Relaxed structures from a DFT study of the etch step *NH + HCl(g) → Cl (on 1 Ga) + *NH-H (HCl splitting its H-Cl bond) on GaN(10-10), with one F on each top Ga and one H on each top N

They can include metastable forms, forms that only their symmetry keeps from distorting, and reference structures, such as a clean host or a free molecule. Many lattices were held, and may come from another functional. Learned potentials proposed many of the starting structures, and made any amorphous part.

A slab (1 Cl, 12 F, 48 Ga, 13 H and 48 N atoms), relaxed in r2SCAN+rVV10 with the first 60 atoms held:
122
Lattice="10.8451 0 0 -4.9375 9.0948 0 0 0 27.5" pbc="T T F"
F 1.775 0.061 6
F 4.566 1.577 6
F 7.358 3.093 6
F -0.695 4.609 6
F 2.098 6.124 6
F 4.889 7.641 6
H 8.356 1.256 6.646
H 0.303 2.772 6.646
H 3.095 4.287 6.646
H 5.887 5.803 6.646
H -2.166 7.319 6.646
H 0.626 8.835 6.646
Ga 1.409 0.735 7.594
N 8.537 0.923 7.599
Ga 4.201 2.25 7.594
N 0.484 2.439 7.599
Ga 6.993 3.766 7.594
N 3.276 3.954 7.599
Ga -1.06 5.282 7.594
N 6.068 5.47 7.599
Ga 1.732 6.798 7.594
N -1.985 6.986 7.599
Ga 4.524 8.314 7.594
N 0.807 8.502 7.599
Ga 6.811 0.772 8.478
N 3.098 0.953 8.52
Ga -1.242 2.288 8.478
N 5.89 2.469 8.52
Ga 1.55 3.803 8.478
N -2.163 3.984 8.52
Ga 4.343 5.319 8.478
N 0.629 5.5 8.52
Ga -3.711 6.835 8.478
N 3.421 7.016 8.52
Ga -0.918 8.351 8.478
N -4.632 8.532 8.52
Ga 0 0 10.345
N 7.122 0.199 10.312
Ga 2.792 1.516 10.345
N -0.931 1.714 10.311
Ga 5.585 3.031 10.345
N 1.862 3.23 10.311
Ga -2.469 4.547 10.345
N 4.654 4.746 10.312
Ga 0.324 6.063 10.345
N -3.399 6.262 10.312
Ga 3.116 7.579 10.345
N -0.607 7.778 10.311
Ga 5.423 0 11.237
Ga 8.214 1.516 11.238
Ga 0.162 3.032 11.237
Ga 2.954 4.548 11.237
Ga 5.746 6.063 11.238
Ga -2.307 7.579 11.237
N 1.7 0.198 11.264
N 4.492 1.714 11.264
N 7.284 3.23 11.265
N -0.769 4.745 11.264
N 2.024 6.261 11.264
N 4.816 7.777 11.264
Ga 1.397 0.757 13.101
N 8.521 0.956 13.073
Ga 4.19 2.273 13.101
N 0.466 2.47 13.072
Ga 6.981 3.789 13.101
N 3.26 3.986 13.072
Ga -1.071 5.304 13.1
N 6.05 5.503 13.074
Ga 1.721 6.82 13.1
N -2.003 7.018 13.072
Ga 4.512 8.336 13.1
N 0.791 8.534 13.072
Ga 6.821 0.758 13.994
N 3.097 0.955 14.029
Ga -1.233 2.275 13.996
N 5.89 2.473 14.031
Ga 1.561 3.786 13.993
N -2.164 3.987 14.031
Ga 4.351 5.302 13.997
N 0.629 5.501 14.028
Ga -3.704 6.823 13.995
N 3.421 7.018 14.03
Ga -0.91 8.335 13.992
N -4.635 8.536 14.031
N 7.128 0.197 15.822
N -0.925 1.712 15.826
N 1.868 3.222 15.821
N 4.651 4.74 15.829
N 7.446 6.257 15.822
N -0.605 7.774 15.819
Ga -0.007 0.011 15.87
Ga 2.79 1.521 15.869
Ga 5.582 3.045 15.868
Ga -2.475 4.562 15.867
Ga 0.315 6.079 15.861
Ga 3.11 7.594 15.865
N 1.716 0.159 16.743
N 4.519 1.68 16.739
Ga 0.175 3.014 16.744
Ga 2.959 4.528 16.749
N -0.75 4.715 16.743
N 2.04 6.231 16.743
Ga 8.229 1.493 16.752
N 7.306 3.198 16.752
Ga 5.759 6.04 16.752
Ga -2.292 7.554 16.751
N 4.833 7.743 16.752
Ga 0.5 9.068 16.752
H 1.578 0.471 17.712
H 4.335 1.964 17.71
H 7.121 3.536 17.704
H -0.931 5.053 17.696
H 1.854 6.571 17.695
H 4.648 8.082 17.704
F 8.618 0.813 18.348
F 6.114 5.342 18.349
F -1.917 6.848 18.34
F 0.892 8.367 18.339
F 0.556 2.413 18.378
F 3.251 3.88 18.387
H 2.543 2.168 19.516
Cl 3.084 1.018 19.742

A slab (1 Cl, 12 F, 48 Ga, 13 H and 48 N atoms), relaxed in r2SCAN+rVV10 with the first 60 atoms held:
122
Lattice="10.8451 0 0 -4.9375 9.0948 0 0 0 27.5" pbc="T T F"
F 1.775 0.061 6
F 4.566 1.577 6
F 7.358 3.093 6
F -0.695 4.609 6
F 2.098 6.124 6
F 4.889 7.641 6
H 8.356 1.256 6.646
H 0.303 2.772 6.646
H 3.095 4.287 6.646
H 5.887 5.803 6.646
H -2.166 7.319 6.646
H 0.626 8.835 6.646
Ga 1.409 0.735 7.594
N 8.537 0.923 7.599
Ga 4.201 2.25 7.594
N 0.484 2.439 7.599
Ga 6.993 3.766 7.594
N 3.276 3.954 7.599
Ga -1.06 5.282 7.594
N 6.068 5.47 7.599
Ga 1.732 6.798 7.594
N -1.985 6.986 7.599
Ga 4.524 8.314 7.594
N 0.807 8.502 7.599
Ga 6.811 0.772 8.478
N 3.098 0.953 8.52
Ga -1.242 2.288 8.478
N 5.89 2.469 8.52
Ga 1.55 3.803 8.478
N -2.163 3.984 8.52
Ga 4.343 5.319 8.478
N 0.629 5.5 8.52
Ga -3.711 6.835 8.478
N 3.421 7.016 8.52
Ga -0.918 8.351 8.478
N -4.632 8.532 8.52
Ga 0 0 10.345
N 7.122 0.199 10.312
Ga 2.792 1.516 10.345
N -0.931 1.714 10.311
Ga 5.585 3.031 10.345
N 1.862 3.23 10.311
Ga -2.469 4.547 10.345
N 4.654 4.746 10.312
Ga 0.324 6.063 10.345
N -3.399 6.262 10.312
Ga 3.116 7.579 10.345
N -0.607 7.778 10.311
Ga 5.423 0 11.237
Ga 8.214 1.516 11.238
Ga 0.162 3.032 11.237
Ga 2.954 4.548 11.237
Ga 5.746 6.063 11.238
Ga -2.307 7.579 11.237
N 1.7 0.198 11.264
N 4.492 1.714 11.264
N 7.284 3.23 11.265
N -0.769 4.745 11.264
N 2.024 6.261 11.264
N 4.816 7.777 11.264
Ga 1.405 0.742 13.106
N 8.496 0.957 13.089
Ga 4.189 2.268 13.104
N 0.46 2.449 13.057
Ga 6.983 3.783 13.098
N 3.261 3.985 13.067
Ga -1.092 5.309 13.086
N 6.066 5.504 13.061
Ga 1.719 6.826 13.094
N -1.988 7.039 13.095
Ga 4.513 8.354 13.095
N 0.789 8.536 13.088
Ga 6.8 0.743 14.05
N 3.112 0.94 14.049
Ga 9.608 2.269 13.996
N 5.887 2.466 14.032
Ga 1.542 3.777 13.954
N 8.68 3.986 14.027
Ga 4.358 5.328 13.961
N 0.615 5.49 13.979
Ga -3.697 6.825 14
N 3.422 7.038 14.008
N 6.21 8.533 14.035
Ga -0.874 8.331 14.067
N 9.913 1.694 15.816
Ga 5.608 3.098 15.835
N 1.822 3.21 15.767
N 4.677 4.78 15.771
Ga 0.293 5.994 15.807
N -3.386 6.27 15.821
Ga -0.002 0.004 15.879
N 7.085 0.195 15.904
Ga 2.741 1.524 15.857
Ga 8.364 4.563 15.865
Ga 3.133 7.588 15.856
N -0.539 7.745 15.927
Ga 2.958 4.523 16.603
N 2.032 6.169 16.589
N 7.302 3.2 16.74
N -0.758 4.674 16.744
N 1.731 0.14 16.76
Ga 8.234 1.498 16.779
N 4.313 2.092 16.85
Ga 0.166 2.984 16.754
Ga 5.767 6.049 16.752
Ga -2.265 7.539 16.813
N 4.833 7.746 16.765
Ga 0.78 8.593 17.143
H 4.628 1.361 17.496
H 3.962 2.744 17.588
H 1.978 6.413 17.587
H 1.561 0.504 17.706
H 7.113 3.542 17.69
H -0.952 5.041 17.684
H 4.62 8.065 17.719
F 0.676 2.303 18.315
F 3.215 4.071 18.32
F 6.071 5.28 18.324
F -2.062 6.608 18.324
F 2.088 7.994 18.284
F 8.745 1.072 18.418
Cl -0.45 9.091 18.92

A slab (1 Cl, 12 F, 48 Ga, 13 H and 48 N atoms), relaxed in r2SCAN+rVV10 with the first 60 atoms held:
122
Lattice="10.8451 0 0 -4.9375 9.0948 0 0 0 27.5" pbc="T T F"
F 1.775 0.061 6
F 4.566 1.577 6
F 7.358 3.093 6
F -0.695 4.609 6
F 2.098 6.124 6
F 4.889 7.641 6
H 8.356 1.256 6.646
H 0.303 2.772 6.646
H 3.095 4.287 6.646
H 5.887 5.803 6.646
H -2.166 7.319 6.646
H 0.626 8.835 6.646
Ga 1.409 0.735 7.594
N 8.537 0.923 7.599
Ga 4.201 2.25 7.594
N 0.484 2.439 7.599
Ga 6.993 3.766 7.594
N 3.276 3.954 7.599
Ga -1.06 5.282 7.594
N 6.068 5.47 7.599
Ga 1.732 6.798 7.594
N -1.985 6.986 7.599
Ga 4.524 8.314 7.594
N 0.807 8.502 7.599
Ga 6.811 0.772 8.478
N 3.098 0.953 8.52
Ga -1.242 2.288 8.478
N 5.89 2.469 8.52
Ga 1.55 3.803 8.478
N -2.163 3.984 8.52
Ga 4.343 5.319 8.478
N 0.629 5.5 8.52
Ga -3.711 6.835 8.478
N 3.421 7.016 8.52
Ga -0.918 8.351 8.478
N -4.632 8.532 8.52
Ga 0 0 10.345
N 7.122 0.199 10.312
Ga 2.792 1.516 10.345
N -0.931 1.714 10.311
Ga 5.585 3.031 10.345
N 1.862 3.23 10.311
Ga -2.469 4.547 10.345
N 4.654 4.746 10.312
Ga 0.324 6.063 10.345
N -3.399 6.262 10.312
Ga 3.116 7.579 10.345
N -0.607 7.778 10.311
Ga 5.423 0 11.237
Ga 8.214 1.516 11.238
Ga 0.162 3.032 11.237
Ga 2.954 4.548 11.237
Ga 5.746 6.063 11.238
Ga -2.307 7.579 11.237
N 1.7 0.198 11.264
N 4.492 1.714 11.264
N 7.284 3.23 11.265
N -0.769 4.745 11.264
N 2.024 6.261 11.264
N 4.816 7.777 11.264
Ga 1.397 0.758 13.1
N 8.519 0.956 13.073
Ga 4.188 2.274 13.1
N 0.466 2.472 13.072
Ga 6.98 3.789 13.102
N 3.259 3.988 13.073
Ga -1.071 5.305 13.101
N 6.05 5.503 13.072
Ga 1.72 6.821 13.1
N -2.003 7.019 13.072
Ga 4.511 8.336 13.1
N 0.789 8.534 13.073
Ga 6.819 0.758 13.994
N 3.097 0.956 14.03
Ga -1.236 2.277 13.993
N 5.887 2.472 14.031
Ga 1.558 3.79 13.995
N -2.165 3.989 14.029
Ga 4.351 5.305 13.996
N 0.628 5.505 14.031
Ga -3.704 6.822 13.991
N 3.419 7.019 14.03
Ga -0.911 8.336 13.995
N -4.634 8.535 14.028
N 7.12 0.195 15.823
N -0.929 1.712 15.818
N 1.865 3.231 15.823
N 4.658 4.745 15.828
N -3.396 6.256 15.818
N -0.609 7.774 15.827
Ga -0.009 0.017 15.862
Ga 2.784 1.533 15.865
Ga 5.577 3.044 15.868
Ga -2.473 4.556 15.868
Ga 0.317 6.078 15.869
Ga 3.107 7.596 15.865
N 1.715 0.17 16.742
Ga 8.23 1.493 16.749
N 7.299 3.192 16.74
N -0.746 4.715 16.742
Ga 5.76 6.048 16.743
Ga -2.302 7.561 16.742
N 4.833 7.748 16.742
N 4.508 1.682 16.752
Ga 0.172 3.009 16.75
Ga 2.966 4.528 16.755
N 2.043 6.232 16.752
Ga 0.496 9.074 16.755
H 1.532 0.506 17.695
H 4.324 2.023 17.704
H 7.162 3.5 17.711
H -0.932 4.999 17.712
H 1.857 6.572 17.703
H 4.651 8.085 17.695
F 8.601 0.78 18.337
F 0.563 2.313 18.341
F 3.357 3.848 18.351
F 6.14 5.446 18.381
F -2.015 6.913 18.378
F 0.852 8.374 18.351
H 7.984 5.133 19.511
Cl 8.641 4.045 19.742

A slab (1 Cl, 12 F, 48 Ga, 13 H and 48 N atoms), relaxed in r2SCAN+rVV10 with the first 60 atoms held:
122
Lattice="10.8451 0 0 -4.9375 9.0948 0 0 0 27.5" pbc="T T F"
F 1.775 0.061 6
F 4.566 1.577 6
F 7.358 3.093 6
F -0.695 4.609 6
F 2.098 6.124 6
F 4.889 7.641 6
H 8.356 1.256 6.646
H 0.303 2.772 6.646
H 3.095 4.287 6.646
H 5.887 5.803 6.646
H -2.166 7.319 6.646
H 0.626 8.835 6.646
Ga 1.409 0.735 7.594
N 8.537 0.923 7.599
Ga 4.201 2.25 7.594
N 0.484 2.439 7.599
Ga 6.993 3.766 7.594
N 3.276 3.954 7.599
Ga -1.06 5.282 7.594
N 6.068 5.47 7.599
Ga 1.732 6.798 7.594
N -1.985 6.986 7.599
Ga 4.524 8.314 7.594
N 0.807 8.502 7.599
Ga 6.811 0.772 8.478
N 3.098 0.953 8.52
Ga -1.242 2.288 8.478
N 5.89 2.469 8.52
Ga 1.55 3.803 8.478
N -2.163 3.984 8.52
Ga 4.343 5.319 8.478
N 0.629 5.5 8.52
Ga -3.711 6.835 8.478
N 3.421 7.016 8.52
Ga -0.918 8.351 8.478
N -4.632 8.532 8.52
Ga 0 0 10.345
N 7.122 0.199 10.312
Ga 2.792 1.516 10.345
N -0.931 1.714 10.311
Ga 5.585 3.031 10.345
N 1.862 3.23 10.311
Ga -2.469 4.547 10.345
N 4.654 4.746 10.312
Ga 0.324 6.063 10.345
N -3.399 6.262 10.312
Ga 3.116 7.579 10.345
N -0.607 7.778 10.311
Ga 5.423 0 11.237
Ga 8.214 1.516 11.238
Ga 0.162 3.032 11.237
Ga 2.954 4.548 11.237
Ga 5.746 6.063 11.238
Ga -2.307 7.579 11.237
N 1.7 0.198 11.264
N 4.492 1.714 11.264
N 7.284 3.23 11.265
N -0.769 4.745 11.264
N 2.024 6.261 11.264
N 4.816 7.777 11.264
Ga 1.397 0.759 13.1
N 8.518 0.956 13.072
Ga 4.188 2.274 13.1
N 0.466 2.472 13.072
Ga 6.979 3.79 13.101
N 3.257 3.988 13.073
Ga -1.072 5.306 13.1
N 6.049 5.504 13.073
Ga 1.719 6.822 13.1
N -2.003 7.02 13.072
Ga 4.51 8.336 13.101
N 0.79 8.536 13.073
Ga 6.82 0.759 13.996
N 3.096 0.959 14.031
Ga -1.235 2.276 13.992
N 5.887 2.473 14.031
Ga 1.557 3.789 13.996
N -2.165 3.989 14.028
Ga 4.349 5.306 13.995
N 0.627 5.505 14.031
Ga -3.705 6.825 13.993
N 3.417 7.021 14.031
Ga -0.911 8.339 13.995
N -4.635 8.538 14.028
N 7.125 0.2 15.828
N -0.928 1.71 15.819
N 1.858 3.229 15.828
N 4.65 4.745 15.823
N -3.399 6.261 15.818
N -0.605 7.78 15.823
Ga -0.006 0.011 15.867
Ga 2.784 1.533 15.868
Ga 5.574 3.051 15.866
Ga -2.479 4.566 15.863
Ga 0.313 6.082 15.866
Ga 3.105 7.595 15.868
N 1.722 0.169 16.74
Ga 8.227 1.503 16.744
Ga 0.165 3.015 16.744
N 7.3 3.203 16.743
N -0.755 4.719 16.743
Ga 5.759 6.043 16.75
Ga -2.297 7.558 16.749
N 4.828 7.743 16.74
N 4.509 1.687 16.752
Ga 2.963 4.529 16.756
N 2.037 6.232 16.752
Ga 0.495 9.078 16.755
H 1.537 0.452 17.71
H 4.324 2.027 17.704
H 7.118 3.54 17.696
H -0.939 5.056 17.696
H 1.853 6.572 17.704
H 4.691 8.052 17.71
F 6.132 5.333 18.338
F -1.906 6.859 18.338
F 8.611 0.902 18.38
F 0.456 2.367 18.381
F 3.319 3.829 18.352
F 0.889 8.398 18.351
H 10.512 0.61 19.522
Cl -4.66 8.588 19.741

A slab (1 Cl, 12 F, 48 Ga, 13 H and 48 N atoms), relaxed in r2SCAN+rVV10 with the first 60 atoms held:
122
Lattice="10.8451 0 0 -4.9375 9.0948 0 0 0 27.5" pbc="T T F"
F 1.775 0.061 6
F 4.566 1.577 6
F 7.358 3.093 6
F -0.695 4.609 6
F 2.098 6.124 6
F 4.889 7.641 6
H 8.356 1.256 6.646
H 0.303 2.772 6.646
H 3.095 4.287 6.646
H 5.887 5.803 6.646
H -2.166 7.319 6.646
H 0.626 8.835 6.646
Ga 1.409 0.735 7.594
N 8.537 0.923 7.599
Ga 4.201 2.25 7.594
N 0.484 2.439 7.599
Ga 6.993 3.766 7.594
N 3.276 3.954 7.599
Ga -1.06 5.282 7.594
N 6.068 5.47 7.599
Ga 1.732 6.798 7.594
N -1.985 6.986 7.599
Ga 4.524 8.314 7.594
N 0.807 8.502 7.599
Ga 6.811 0.772 8.478
N 3.098 0.953 8.52
Ga -1.242 2.288 8.478
N 5.89 2.469 8.52
Ga 1.55 3.803 8.478
N -2.163 3.984 8.52
Ga 4.343 5.319 8.478
N 0.629 5.5 8.52
Ga -3.711 6.835 8.478
N 3.421 7.016 8.52
Ga -0.918 8.351 8.478
N -4.632 8.532 8.52
Ga 0 0 10.345
N 7.122 0.199 10.312
Ga 2.792 1.516 10.345
N -0.931 1.714 10.311
Ga 5.585 3.031 10.345
N 1.862 3.23 10.311
Ga -2.469 4.547 10.345
N 4.654 4.746 10.312
Ga 0.324 6.063 10.345
N -3.399 6.262 10.312
Ga 3.116 7.579 10.345
N -0.607 7.778 10.311
Ga 5.423 0 11.237
Ga 8.214 1.516 11.238
Ga 0.162 3.032 11.237
Ga 2.954 4.548 11.237
Ga 5.746 6.063 11.238
Ga -2.307 7.579 11.237
N 1.7 0.198 11.264
N 4.492 1.714 11.264
N 7.284 3.23 11.265
N -0.769 4.745 11.264
N 2.024 6.261 11.264
N 4.816 7.777 11.264
Ga 1.401 0.754 13.103
N 8.51 0.945 13.061
Ga 4.195 2.26 13.104
N 0.466 2.468 13.066
Ga 6.965 3.799 13.095
N 3.28 3.982 13.057
Ga -1.079 5.311 13.094
N 6.062 5.526 13.09
Ga 1.725 6.839 13.084
N -2.005 7.023 13.089
Ga 4.513 8.331 13.097
N 0.764 8.534 13.095
Ga 6.813 0.755 13.998
N 3.1 0.937 14.049
Ga 9.588 2.283 13.959
N 5.89 2.473 14.033
Ga 1.576 3.797 13.952
N 8.662 3.998 14.008
Ga 4.357 5.305 13.995
N 0.644 5.507 13.978
Ga -3.683 6.835 14.05
N 3.419 7.02 14.026
N -4.631 8.536 14.031
Ga -0.926 8.307 14.069
Ga 10.774 0.02 15.832
N 7.107 0.198 15.821
N 9.872 1.718 15.768
N 1.899 3.256 15.765
N 4.673 4.739 15.814
Ga 0.399 6.055 15.805
Ga 2.812 1.568 15.856
Ga 5.584 3.038 15.876
Ga 8.361 4.545 15.855
N -3.375 6.299 15.903
Ga 3.105 7.604 15.863
N -0.616 7.707 15.928
Ga 0.179 3.019 16.598
N -0.695 4.693 16.588
N 2.078 6.216 16.743
N 4.828 7.751 16.736
N 1.478 0.559 16.849
Ga 8.214 1.498 16.75
N 4.523 1.662 16.759
N 7.3 3.206 16.764
Ga 2.993 4.52 16.752
Ga 5.751 6.044 16.775
Ga 0.495 9.044 16.812
Ga -2.044 7.064 17.145
H -3.02 8.991 17.495
H 1.122 1.208 17.586
H -0.866 4.868 17.587
H 4.311 2.004 17.705
H 7.15 3.557 17.718
H 1.876 6.577 17.683
H 4.646 8.09 17.689
F 8.693 0.827 18.324
F 0.419 2.562 18.316
F 3.284 3.72 18.313
F -2.264 5.638 18.28
F 1.165 8.366 18.323
F 5.82 5.394 18.419
Cl -1.795 8.367 18.921

A slab (1 Cl, 12 F, 48 Ga, 13 H and 48 N atoms), relaxed in r2SCAN+rVV10 with the first 60 atoms held:
122
Lattice="10.8451 0 0 -4.9375 9.0948 0 0 0 27.5" pbc="T T F"
F 1.775 0.061 6
F 4.566 1.577 6
F 7.358 3.093 6
F -0.695 4.609 6
F 2.098 6.124 6
F 4.889 7.641 6
H 8.356 1.256 6.646
H 0.303 2.772 6.646
H 3.095 4.287 6.646
H 5.887 5.803 6.646
H -2.166 7.319 6.646
H 0.626 8.835 6.646
Ga 1.409 0.735 7.594
N 8.537 0.923 7.599
Ga 4.201 2.25 7.594
N 0.484 2.439 7.599
Ga 6.993 3.766 7.594
N 3.276 3.954 7.599
Ga -1.06 5.282 7.594
N 6.068 5.47 7.599
Ga 1.732 6.798 7.594
N -1.985 6.986 7.599
Ga 4.524 8.314 7.594
N 0.807 8.502 7.599
Ga 6.811 0.772 8.478
N 3.098 0.953 8.52
Ga -1.242 2.288 8.478
N 5.89 2.469 8.52
Ga 1.55 3.803 8.478
N -2.163 3.984 8.52
Ga 4.343 5.319 8.478
N 0.629 5.5 8.52
Ga -3.711 6.835 8.478
N 3.421 7.016 8.52
Ga -0.918 8.351 8.478
N -4.632 8.532 8.52
Ga 0 0 10.345
N 7.122 0.199 10.312
Ga 2.792 1.516 10.345
N -0.931 1.714 10.311
Ga 5.585 3.031 10.345
N 1.862 3.23 10.311
Ga -2.469 4.547 10.345
N 4.654 4.746 10.312
Ga 0.324 6.063 10.345
N -3.399 6.262 10.312
Ga 3.116 7.579 10.345
N -0.607 7.778 10.311
Ga 5.423 0 11.237
Ga 8.214 1.516 11.238
Ga 0.162 3.032 11.237
Ga 2.954 4.548 11.237
Ga 5.746 6.063 11.238
Ga -2.307 7.579 11.237
N 1.7 0.198 11.264
N 4.492 1.714 11.264
N 7.284 3.23 11.265
N -0.769 4.745 11.264
N 2.024 6.261 11.264
N 4.816 7.777 11.264
Ga 1.401 0.751 13.1
N 8.506 0.949 13.065
Ga 4.203 2.269 13.093
N 0.466 2.469 13.071
Ga 6.967 3.802 13.097
N 3.277 3.988 13.061
Ga -1.079 5.316 13.094
N 6.065 5.527 13.096
Ga 1.721 6.837 13.089
N -2.006 7.026 13.094
Ga 4.502 8.328 13.085
N 0.764 8.532 13.099
Ga 6.808 0.759 14.004
N 3.118 0.943 14.014
Ga 9.584 2.294 13.961
N 5.891 2.481 14.038
Ga 1.567 3.807 13.957
N 8.662 4.007 14.011
Ga 4.357 5.313 13.999
N 0.636 5.513 13.99
N 3.413 7.023 14.03
N 6.2 8.522 14.002
Ga -3.676 6.827 14.069
Ga -0.922 8.302 14.078
Ga 10.692 0.042 15.773
N 7.091 0.199 15.83
Ga 2.844 1.631 15.796
N 9.84 1.733 15.775
N 1.905 3.279 15.773
N 4.679 4.758 15.822
Ga 0.378 6.034 15.831
Ga 5.589 3.057 15.881
Ga -2.454 4.539 15.867
N -3.335 6.295 15.947
Ga 3.091 7.605 15.867
N -0.636 7.691 15.959
H -2.905 8.599 16.245
N 1.579 0.37 16.518
N -0.668 4.63 16.624
Ga 0.218 2.945 16.661
N 4.822 7.758 16.732
Ga 8.189 1.506 16.763
N 4.521 1.676 16.752
N 7.298 3.219 16.775
Ga 2.997 4.543 16.762
Ga 5.767 6.06 16.778
N 2.066 6.226 16.754
Ga 0.475 9.047 16.812
Ga -2.029 7.071 17.277
H 1.577 0.424 17.543
H -0.86 4.844 17.613
H 4.29 2.012 17.697
H 7.138 3.573 17.727
H 1.863 6.587 17.694
H 4.65 8.113 17.681
F 8.636 0.809 18.333
F 0.564 2.284 18.269
F 3.321 3.767 18.325
F 1.054 8.344 18.346
F 5.915 5.413 18.419
F -2.09 5.656 18.413
Cl -2.015 8.5 18.938
